Relaxed structures: P-6m2 LiPd(10-10) on R-3m CsICl2(01-12)

6 cells of LiPd(10-10) on 2 of CsICl2(01-12), with [1-210] along [01-1-1]; the film is strained by +0.7% and −1.4% in the plane and +0.7% along its normal. The learned potential PET-MAD placed the film on the substrate, for up to three pairs of terminations. DFT then relaxed up to 6 Å on each side of the interface, with the rest of the substrate held and the rest of the film rigid, and the same atoms of each slab alone.

The interface (20 Cl, 10 Cs, 10 I, 30 Li and 30 Pd atoms), relaxed in r2SCAN+rVV10:
100
Lattice="5.4435 0 0 0 12.4725 0 0 0 46.08" pbc="T T F"
Cl 1.218 3.114 7.048
Cl 1.218 9.35 7.048
I 4.774 3.12 8.714
I 4.774 9.356 8.714
Cs 2.05 0.006 8.882
Cs 2.05 6.242 8.882
Cl 2.854 3.122 10.464
Cl 2.854 9.359 10.464
Cl 4.806 0.005 11.176
Cl 4.806 6.242 11.176
I 2.892 0 12.878
Cs 0.171 3.118 12.878
I 2.892 6.236 12.878
Cs 0.171 9.354 12.878
Cl 0.978 0 14.565
Cl 0.978 6.236 14.565
Cl 2.935 3.118 15.24
Cl 2.935 9.354 15.24
Cs 3.743 0 16.928
I 1.021 3.118 16.928
Cs 3.743 6.236 16.928
I 1.021 9.354 16.928
Cl 4.551 3.118 18.616
Cl 4.551 9.354 18.616
Cl 1.063 0 19.291
Cl 1.063 6.236 19.291
I 4.593 0 20.979
Cs 1.871 3.118 20.979
I 4.593 6.236 20.979
Cs 1.871 9.354 20.979
Cl 2.676 0.116 22.667
Cl 2.678 6.117 22.66
Cl 4.683 9.34 23.208
Cl 0.482 3.025 24.442
Cs 0.007 6.492 24.633
Cs 5.441 12.158 24.577
Li 0.718 2.915 26.629
I 3.272 1.395 27.334
Cl 3.604 7.361 27.38
I 0.808 10.015 27.471
Cl 0.743 4.965 27.703
Li 0.401 7.236 28.17
Li 3.311 11.279 28.844
Li 3.31 2.942 29.628
Li 3.293 6.99 29.56
Pd 1.928 0.902 29.665
Pd 4.714 0.908 29.656
Pd 2.005 9.172 29.711
Pd 4.693 9.159 29.687
Pd 1.98 4.931 29.785
Pd 4.722 4.905 29.754
Li 0.581 11.246 29.842
Pd 3.331 0.151 31.834
Pd 0.608 0.207 31.852
Pd 3.349 4.36 31.919
Pd 0.623 8.515 31.892
Pd 3.343 8.482 31.853
Pd 0.622 4.308 31.958
Li 4.741 6.412 32.023
Li 1.987 2.226 32.184
Li 4.688 2.23 32.155
Li 1.965 6.395 32.163
Li 1.991 10.537 32.225
Li 4.675 10.535 32.209
Pd 1.973 12.355 34.141
Pd 4.698 12.352 34.141
Pd 1.99 4.022 34.186
Pd 4.697 4.015 34.188
Pd 1.985 8.194 34.154
Pd 4.697 8.189 34.151
Li 0.62 1.939 34.931
Li 3.342 1.939 34.931
Li 0.62 6.097 34.931
Li 3.342 6.097 34.931
Li 0.62 10.254 34.931
Li 3.342 10.254 34.931
Pd 0.618 4.016 36.499
Pd 3.34 4.016 36.499
Pd 0.618 8.174 36.499
Pd 3.34 8.174 36.499
Pd 0.618 12.331 36.499
Pd 3.34 12.331 36.499
Li 1.985 1.939 37.359
Li 4.707 1.939 37.359
Li 1.985 6.096 37.359
Li 4.707 6.096 37.359
Li 1.985 10.254 37.359
Li 4.707 10.254 37.359
Pd 1.972 4.015 38.873
Pd 4.693 4.015 38.873
Pd 1.972 8.172 38.873
Pd 4.693 8.172 38.873
Pd 1.972 12.33 38.873
Pd 4.693 12.33 38.873
Li 0.61 1.936 39.838
Li 3.332 1.936 39.838
Li 0.61 6.094 39.838
Li 3.332 6.094 39.838
Li 0.61 10.251 39.838
Li 3.332 10.251 39.838

The strained slab of P-6m2 LiPd(10-10) alone (30 Li and 30 Pd atoms), relaxed in r2SCAN+rVV10:
60
Lattice="5.4435 0 0 0 12.4725 0 0 0 24" pbc="T T F"
Pd 1.931 0.028 6.794
Pd 4.652 0.028 6.794
Pd 1.931 4.186 6.792
Pd 4.653 4.187 6.792
Pd 1.931 8.343 6.793
Pd 4.654 8.342 6.793
Li 0.569 2.108 7.191
Li 3.293 2.107 7.191
Li 0.57 6.264 7.198
Li 3.292 6.265 7.193
Li 0.567 10.422 7.193
Li 3.289 10.421 7.19
Pd 0.57 0.028 9.104
Pd 3.292 0.027 9.104
Pd 0.571 4.185 9.102
Pd 3.293 4.184 9.102
Pd 0.572 8.342 9.104
Pd 3.294 8.341 9.103
Li 1.929 2.106 9.761
Li 4.652 2.107 9.765
Li 1.931 6.262 9.761
Li 4.652 6.262 9.766
Li 1.93 10.421 9.761
Li 4.651 10.422 9.762
Pd 1.933 4.182 11.45
Pd 4.655 4.183 11.45
Pd 1.933 0.025 11.45
Pd 4.655 0.026 11.451
Pd 1.934 8.341 11.45
Pd 4.656 8.34 11.45
Li 0.574 2.104 12.266
Li 3.296 2.104 12.266
Li 0.574 6.262 12.266
Li 3.296 6.262 12.266
Li 0.574 10.419 12.266
Li 3.296 10.419 12.266
Pd 0.572 0.024 13.835
Pd 3.294 0.024 13.835
Pd 0.572 4.181 13.835
Pd 3.294 4.181 13.835
Pd 0.572 8.339 13.835
Pd 3.294 8.339 13.835
Li 1.939 2.104 14.694
Li 4.661 2.104 14.694
Li 1.939 6.261 14.694
Li 4.661 6.261 14.694
Li 1.939 10.419 14.694
Li 4.661 10.419 14.694
Pd 1.926 0.022 16.208
Pd 4.647 0.022 16.208
Pd 1.926 4.18 16.208
Pd 4.647 4.18 16.208
Pd 1.926 8.337 16.208
Pd 4.647 8.337 16.208
Li 0.564 2.101 17.174
Li 3.286 2.101 17.174
Li 0.564 6.259 17.174
Li 3.286 6.259 17.174
Li 0.564 10.416 17.174
Li 3.286 10.416 17.174
